Relaxed surfaces of MgGaCu (Cmcm)

Miller indices refer to the conventional cell with roughly a = 5.1 Å, b = 8.7 Å, c = 8.3 Å. A slab's termination, or an adsorbate's site, needn't be the most stable one. Unless it was free, the lattice is the bulk crystal's, which may come from another functional.

A (010) slab (8 Cu, 8 Ga and 8 Mg atoms), relaxed in RPBE:
24
Lattice="5.1965 0 0 0 8.5281 0 0 0 21.9774" pbc="T T F"
Ga 0 2.132 6.808
Mg 2.598 0.47 7.449
Mg 2.598 3.794 7.449
Cu 1.368 6.396 8.217
Cu 3.828 6.396 8.217
Ga 0 4.267 8.609
Ga 0 8.525 8.609
Cu 1.284 2.132 9.445
Cu 3.912 2.132 9.445
Mg 2.598 4.839 10.306
Mg 2.598 7.954 10.306
Ga 0 6.396 10.418
Ga 2.598 2.132 11.559
Mg 0 0.575 11.672
Mg 0 3.69 11.672
Cu 1.314 6.396 12.532
Cu 3.882 6.396 12.532
Ga 2.598 0.003 13.368
Ga 2.598 4.261 13.368
Cu 1.23 2.132 13.761
Cu 3.967 2.132 13.761
Mg 0 4.734 14.528
Mg 0 8.058 14.528
Ga 2.598 6.396 15.17

A (010) slab with H added as an adsorbate (8 Cu, 8 Ga, 1 H and 8 Mg atoms), relaxed in RPBE with the first 12 atoms held:
25
Lattice="5.1965 0 0 0 8.5281 0 0 0 21.9774" pbc="T T F"
Ga 0 2.132 5.558
Mg 2.598 0.47 6.199
Mg 2.598 3.794 6.199
Cu 1.368 6.396 6.967
Cu 3.828 6.396 6.967
Ga 0 4.267 7.359
Ga 0 8.525 7.359
Cu 1.284 2.132 8.195
Cu 3.912 2.132 8.195
Mg 2.598 4.839 9.056
Mg 2.598 7.954 9.056
Ga 0 6.396 9.168
Ga 2.598 2.121 10.35
Mg 0 3.695 10.415
Mg 0 0.554 10.457
Cu 1.313 6.368 11.286
Cu 3.884 6.368 11.286
Ga 2.598 4.266 12.1
Ga 2.598 8.483 12.174
Cu 1.246 2.105 12.573
Cu 3.951 2.105 12.573
Mg 0 4.732 13.328
Mg 0 7.949 13.318
H 0 2.496 13.652
Ga 2.598 6.332 13.989

A (010) slab with H added as an adsorbate (8 Cu, 8 Ga, 1 H and 8 Mg atoms), relaxed in RPBE with the first 12 atoms held:
25
Lattice="5.1965 0 0 0 8.5281 0 0 0 21.9774" pbc="T T F"
Ga 0 2.132 5.558
Mg 2.598 0.47 6.199
Mg 2.598 3.794 6.199
Cu 1.368 6.396 6.967
Cu 3.828 6.396 6.967
Ga 0 4.267 7.359
Ga 0 8.525 7.359
Cu 1.284 2.132 8.195
Cu 3.912 2.132 8.195
Mg 2.598 4.839 9.056
Mg 2.598 7.954 9.056
Ga 0 6.396 9.168
Ga 2.6 2.132 10.348
Mg 0.002 0.55 10.502
Mg 0.002 3.714 10.502
Cu 1.31 6.396 11.263
Cu 3.88 6.396 11.264
Ga 2.604 4.313 12.196
Ga 2.604 8.48 12.196
Cu 3.964 2.132 12.548
Cu 1.238 2.132 12.55
Mg 0.009 4.771 13.366
Mg 0.009 8.021 13.366
Ga 2.617 6.396 14.066
H 5.069 6.396 14.504

A (010) slab with CH3 added as an adsorbate (1 C, 8 Cu, 8 Ga, 3 H and 8 Mg atoms), relaxed in RPBE with the first 12 atoms held:
28
Lattice="5.1965 0 0 0 8.5281 0 0 0 21.9774" pbc="T T F"
Ga 0 2.132 5.558
Mg 2.598 0.47 6.199
Mg 2.598 3.794 6.199
Cu 1.368 6.396 6.967
Cu 3.828 6.396 6.967
Ga 0 4.267 7.359
Ga 0 8.525 7.359
Cu 1.284 2.132 8.195
Cu 3.912 2.132 8.195
Mg 2.598 4.839 9.056
Mg 2.598 7.954 9.056
Ga 0 6.396 9.168
Ga 2.683 2.151 10.355
Mg 5.182 0.578 10.458
Mg 5.188 3.706 10.488
Cu 1.27 6.401 11.28
Cu 3.848 6.454 11.289
Ga 2.48 8.518 12.074
Ga 2.603 4.29 12.159
Cu 1.231 2.189 12.425
Cu 3.971 2.065 12.802
Mg 5.185 4.874 13.312
Mg 5.091 8.174 13.389
Ga 2.547 6.423 13.956
C 4.414 1.478 14.816
H 0.112 1.947 15.249
H 3.525 2.001 15.202
H 4.324 0.473 15.293

A (010) slab with CH3 added as an adsorbate (1 C, 8 Cu, 8 Ga, 3 H and 8 Mg atoms), relaxed in RPBE with the first 12 atoms held:
28
Lattice="5.1965 0 0 0 8.5281 0 0 0 21.9774" pbc="T T F"
Ga 0 2.132 5.558
Mg 2.598 0.47 6.199
Mg 2.598 3.794 6.199
Cu 1.368 6.396 6.967
Cu 3.828 6.396 6.967
Ga 0 4.267 7.359
Ga 0 8.525 7.359
Cu 1.284 2.132 8.195
Cu 3.912 2.132 8.195
Mg 2.598 4.839 9.056
Mg 2.598 7.954 9.056
Ga 0 6.396 9.168
Ga 2.598 2.131 10.284
Mg 0 0.598 10.359
Mg 0 3.666 10.359
Cu 1.288 6.395 11.338
Cu 3.903 6.395 11.333
Ga 2.598 0.053 12.099
Ga 2.598 4.208 12.096
Cu 1.219 2.131 12.497
Cu 3.977 2.131 12.496
Mg 5.195 4.594 13.175
Mg 5.195 8.194 13.176
Ga 2.601 6.394 13.598
C 2.602 6.381 15.642
H 2.137 5.454 16.002
H 3.629 6.435 16.025
H 2.038 7.244 16.017
